Relaxed point defects in YHf3N4 (P63/mmc)

Each is one defect in a periodic cell, named by the atoms that it adds and removes. Nearby atoms may have rearranged, and its site needn't be the most stable one. Unless it was free, the lattice is the bulk crystal's, which may come from another functional.

Rh in place of one Y atom (Hf42N56RhY13), relaxed in r2SCAN:
112
Lattice="6.4849 5.6161 0 1.6212 -8.4242 0 -14.5911 -8.4242 -21.4892" pbc="T T T"
N -11.35 -12.159 -20.207
N -8.102 -12.157 -20.213
N -12.962 -9.365 -20.208
N -9.736 -9.364 -20.205
N -6.482 -9.36 -20.207
N -11.361 -6.555 -20.214
N -8.097 -6.563 -20.213
Hf -9.694 -13.083 -18.904
Hf -11.347 -10.296 -18.875
Hf -8.073 -10.276 -18.868
Hf -4.899 -10.279 -18.863
Hf -9.76 -7.47 -18.905
Hf -6.483 -7.53 -18.864
Hf -8.104 -4.718 -18.906
N -6.478 -11.296 -17.769
N -8.161 -8.396 -17.767
N -4.808 -8.39 -17.769
N -9.71 -11.223 -17.677
N -11.364 -8.415 -17.677
N -9.726 -5.618 -17.676
N -6.481 -5.637 -17.677
Y -8.054 -12.119 -16.136
Y -9.668 -9.347 -16.134
Y -3.309 -9.34 -16.135
Y -8.087 -6.621 -16.137
Y -4.878 -6.609 -16.134
Y -6.523 -3.705 -16.133
Rh -6.485 -9.363 -15.329
N -9.724 -5.618 -14.561
N -6.483 -5.634 -14.561
N -3.225 -5.607 -14.561
N -4.878 -2.799 -14.56
N -6.476 -11.379 -14.52
N -8.232 -8.354 -14.518
N -4.739 -8.348 -14.519
Hf -8.088 -10.283 -13.393
Hf -4.883 -10.289 -13.391
Hf -6.479 -7.51 -13.392
Hf -4.862 -4.679 -13.366
Hf -3.212 -7.466 -13.347
Hf -8.102 -4.714 -13.343
Hf -3.274 -1.856 -13.343
N -6.484 -9.359 -12.016
N -3.255 -9.373 -12.047
N -4.877 -6.548 -12.044
N -1.628 -6.533 -12.048
N -3.239 -3.76 -12.045
N -6.472 -3.735 -12.046
N -1.601 -0.939 -12.049
Hf -4.846 -8.42 -10.747
Hf -1.62 -8.426 -10.72
Hf -6.488 -5.617 -10.731
Hf -3.236 -5.617 -10.731
Hf -0.003 -5.633 -10.748
Hf -4.864 -2.805 -10.73
Hf -1.635 -2.795 -10.749
N -4.862 -4.682 -9.456
N -4.874 -10.288 -9.449
N -3.249 -7.48 -9.44
N 0.007 -7.488 -9.44
N -1.611 -4.675 -9.448
N -3.246 -1.88 -9.438
N -0.001 -1.882 -9.448
Hf -3.238 -9.359 -8.137
Hf -1.623 -6.561 -8.136
Hf 1.621 -6.553 -8.132
Hf -4.866 -6.549 -8.131
Hf -3.246 -3.746 -8.131
Hf -0.001 -3.745 -8.121
Hf -1.627 -0.931 -8.137
N -1.622 -8.424 -6.937
N -3.244 -5.615 -6.942
N -0.004 -5.614 -6.946
N 3.24 -5.616 -6.94
N -1.621 -2.807 -6.949
N 1.618 -2.811 -6.946
N -0.003 -0.002 -6.94
Y -0.004 -7.486 -5.376
Y -1.623 -4.68 -5.372
Y 1.622 -4.68 -5.374
Y -3.246 -1.872 -5.376
Y -0.002 -1.871 -5.371
Y 3.238 -1.871 -5.378
Y 1.618 0.935 -5.372
N -0.001 -5.616 -3.81
N 3.24 -5.616 -3.81
N -1.623 -2.808 -3.813
N 1.617 -2.809 -3.811
N 4.863 -2.808 -3.811
N -0.003 0.003 -3.811
N 3.24 0.002 -3.81
Hf 1.619 -6.552 -2.633
Hf -0.003 -3.745 -2.632
Hf 3.243 -3.741 -2.631
Hf -1.62 -0.938 -2.628
Hf 1.621 -0.936 -2.633
Hf 4.862 -0.936 -2.632
Hf 3.244 1.877 -2.632
N 1.621 -4.685 -1.303
N 4.861 -4.677 -1.309
N 0.005 -1.872 -1.309
N 3.242 -1.872 -1.299
N 6.489 -1.868 -1.304
N 1.618 0.938 -1.302
N 4.859 0.934 -1.309
Hf 3.251 -5.614 0
Hf 1.621 -2.811 -0.015
Hf 4.868 -2.808 -0.016
Hf 3.24 0 -0.014
Hf 6.478 0.006 0
Hf 4.864 2.809 -0.017
Hf 6.481 5.607 0.001

Rh in place of one Hf atom (Hf41N56RhY14), relaxed in r2SCAN:
112
Lattice="6.4849 5.6161 0 1.6212 -8.4242 0 -14.5911 -8.4242 -21.4892" pbc="T T T"
Hf -11.314 -14.004 -21.479
Hf -13.024 -11.193 -21.486
Hf -9.668 -11.225 -21.477
N -11.346 -12.167 -20.198
N -9.736 -9.35 -20.21
N -8.112 -6.569 -20.204
N -11.332 -6.536 -20.2
N -8.205 -12.258 -20.142
N -12.877 -9.485 -20.131
N -6.564 -9.197 -20.039
Hf -8.09 -10.324 -18.902
Hf -4.896 -10.317 -18.929
Hf -9.729 -7.489 -18.873
Hf -8.117 -4.647 -18.914
Hf -9.748 -13.131 -18.814
Hf -11.321 -10.312 -18.817
Hf -6.496 -7.457 -18.815
N -9.711 -11.248 -17.665
N -6.48 -11.232 -17.692
N -11.361 -8.423 -17.691
N -8.121 -8.423 -17.662
N -4.889 -8.449 -17.665
N -9.725 -5.622 -17.679
N -6.494 -5.6 -17.667
Y -8.104 -12.176 -16.122
Y -9.724 -9.364 -16.105
Y -6.497 -9.368 -16.119
Y -3.249 -9.37 -16.107
Y -4.865 -6.557 -16.092
Y -8.113 -6.549 -16.102
Y -6.486 -3.743 -16.122
N -6.488 -11.237 -14.54
N -8.111 -8.427 -14.543
N -4.866 -8.43 -14.543
N -9.729 -5.62 -14.545
N -6.49 -5.618 -14.542
N -3.243 -5.617 -14.541
N -4.867 -2.811 -14.548
Hf -4.868 -10.297 -13.36
Hf -6.49 -7.495 -13.36
Hf -3.24 -7.492 -13.366
Hf -8.109 -4.683 -13.357
Hf -4.868 -4.679 -13.366
Hf -1.62 -4.686 -13.359
Hf -3.246 -1.876 -13.36
N -6.488 -9.365 -12.036
N -3.244 -9.362 -12.035
N -4.864 -6.556 -12.037
N -1.626 -6.558 -12.035
N -6.485 -3.751 -12.038
N -3.245 -3.748 -12.036
N -1.622 -0.941 -12.035
Hf -4.866 -8.431 -10.744
Hf -1.621 -8.429 -10.745
Hf -6.486 -5.621 -10.743
Hf -3.243 -5.619 -10.746
Hf 0 -5.621 -10.746
Hf -4.868 -2.813 -10.743
Hf -1.622 -2.813 -10.743
N -3.243 -7.492 -9.454
N -0.001 -7.493 -9.451
N -4.863 -4.685 -9.453
N -1.624 -4.686 -9.451
N -3.244 -1.877 -9.452
N -0.001 -1.876 -9.452
N -4.865 -10.299 -9.45
Hf -3.242 -9.364 -8.127
Hf -4.865 -6.555 -8.128
Hf -1.62 -6.56 -8.123
Hf 1.621 -6.559 -8.128
Hf -3.249 -3.747 -8.124
Hf 0.001 -3.747 -8.123
Hf -1.62 -0.943 -8.127
N -1.622 -8.428 -6.944
N -3.242 -5.624 -6.949
N 0.002 -5.625 -6.944
N 3.241 -5.621 -6.944
N -1.619 -2.811 -6.945
N 1.621 -2.813 -6.943
N 0 -0.004 -6.947
Y -0.001 -7.505 -5.365
Y -1.619 -4.686 -5.397
Y 1.624 -4.691 -5.381
Y -3.241 -1.872 -5.386
Y 0.003 -1.875 -5.367
Y 3.234 -1.877 -5.384
Y 1.62 0.933 -5.369
N 0.011 -5.659 -3.81
N 3.237 -5.618 -3.811
N -1.602 -2.802 -3.819
N 1.622 -2.812 -3.809
N 4.862 -2.813 -3.811
N 0.004 0.001 -3.794
N 3.23 -0.004 -3.832
Hf 0.011 -3.78 -2.672
Hf 4.838 -0.928 -2.67
Hf 3.273 1.89 -2.677
Hf 1.627 -6.591 -2.559
Hf 3.247 -3.744 -2.619
Hf -1.594 -0.929 -2.567
Hf 1.586 -0.933 -2.582
N 6.329 -1.869 -1.357
N 1.809 0.97 -1.45
N 1.619 -4.652 -1.285
N 4.862 -4.681 -1.291
N -0.01 -2.012 -1.344
N 3.239 -1.865 -1.283
N 4.877 0.914 -1.281
Rh 2.008 -7.776 -0.005
Hf 6.531 -0.06 -0.01
Hf 3.175 -0.011 -0.001
Hf 4.883 2.853 -0.004

Rh in place of one N atom (Hf42N55RhY14), relaxed in r2SCAN:
112
Lattice="6.4849 5.6161 0 1.6212 -8.4242 0 -14.5911 -8.4242 -21.4892" pbc="T T T"
Hf -9.689 -11.197 -21.486
N -8.126 -12.201 -20.187
N -11.322 -12.128 -20.192
N -12.947 -9.405 -20.195
N -9.772 -9.354 -20.192
Rh -6.482 -9.36 -20.234
N -11.305 -6.558 -20.187
N -8.118 -6.509 -20.19
Hf -9.741 -13.126 -18.868
Hf -11.345 -10.294 -18.876
Hf -9.698 -7.491 -18.863
Hf -8.119 -4.652 -18.862
Hf -6.486 -7.383 -18.751
Hf -8.191 -10.348 -18.749
Hf -6.39 -1.916 -18.749
N -9.721 -5.614 -17.658
N -9.756 -11.26 -17.626
N -6.481 -11.261 -17.618
N -11.304 -8.437 -17.625
N -8.127 -8.404 -17.615
N -4.834 -8.409 -17.615
N -6.49 -5.571 -17.626
Y -8.101 -12.174 -16.073
Y -9.725 -9.358 -16.073
Y -6.483 -9.357 -16.102
Y -3.229 -9.354 -16.073
Y -4.858 -6.552 -16.072
Y -8.113 -6.548 -16.074
Y -6.48 -3.745 -16.074
N -6.483 -11.234 -14.517
N -8.104 -8.42 -14.518
N -4.857 -8.422 -14.517
N -9.724 -5.615 -14.524
N -6.482 -5.612 -14.52
N -3.242 -5.618 -14.52
N -4.857 -2.806 -14.519
Hf -4.862 -10.293 -13.348
Hf -6.483 -7.489 -13.344
Hf -3.235 -7.486 -13.332
Hf -8.106 -4.681 -13.333
Hf -4.861 -4.678 -13.336
Hf -1.617 -4.677 -13.345
Hf -3.242 -1.868 -13.331
N -6.484 -9.36 -12.024
N -3.244 -9.362 -12.023
N -4.867 -6.549 -12.02
N -1.623 -6.547 -12.021
N -6.48 -3.74 -12.019
N -3.238 -3.747 -12.021
N -1.612 -0.934 -12.022
Hf -4.859 -8.424 -10.74
Hf -1.62 -8.425 -10.734
Hf -6.487 -5.615 -10.733
Hf -3.239 -5.616 -10.737
Hf 0.002 -5.616 -10.739
Hf -4.858 -2.803 -10.733
Hf -1.623 -2.805 -10.739
N -4.864 -10.295 -9.451
N -4.862 -4.681 -9.452
N -1.62 -4.68 -9.451
N 0.004 -1.872 -9.451
N -3.242 -7.486 -9.449
N 0.002 -7.486 -9.449
N -3.241 -1.871 -9.447
Hf -3.241 -9.36 -8.131
Hf -4.864 -6.551 -8.127
Hf -1.618 -6.553 -8.13
Hf 1.623 -6.551 -8.131
Hf -3.243 -3.741 -8.13
Hf -0.001 -3.744 -8.13
Hf -1.621 -0.937 -8.132
N -1.622 -8.421 -6.953
N -3.242 -5.618 -6.954
N -1.62 -2.808 -6.951
N 1.623 -2.807 -6.953
N -0.002 -5.616 -6.948
N 3.243 -5.613 -6.948
N 0.002 0.001 -6.949
Y 0.008 -7.49 -5.398
Y -1.621 -4.678 -5.4
Y 1.617 -4.683 -5.4
Y -3.242 -1.871 -5.4
Y 0 -1.873 -5.4
Y 3.241 -1.87 -5.395
Y 1.621 0.943 -5.396
N -1.621 -2.808 -3.855
N 4.864 -2.801 -3.85
N -0.003 -5.621 -3.838
N 3.239 -5.612 -3.839
N 1.627 -2.809 -3.849
N 0.005 0 -3.837
N 3.241 -0.002 -3.85
Hf 0.012 -3.734 -2.659
Hf 3.233 -3.743 -2.661
Hf -1.632 -0.93 -2.659
Hf 1.63 -0.925 -2.659
Hf 4.87 -0.948 -2.659
Hf 3.247 1.859 -2.658
Hf 1.625 -6.551 -2.612
N 1.625 -4.652 -1.361
N 4.909 -4.641 -1.355
N 0.014 -1.929 -1.355
N 6.464 -1.882 -1.362
N 1.646 0.923 -1.364
N 4.813 0.954 -1.354
N 3.244 -1.87 -1.309
Hf 3.374 -5.531 -0.104
Hf 0.01 -0.154 -0.104
Hf 6.351 0.068 -0.105
Hf 1.641 -2.854 0
Hf 3.202 0.019 -0.001
Hf 4.867 2.811 -0.003
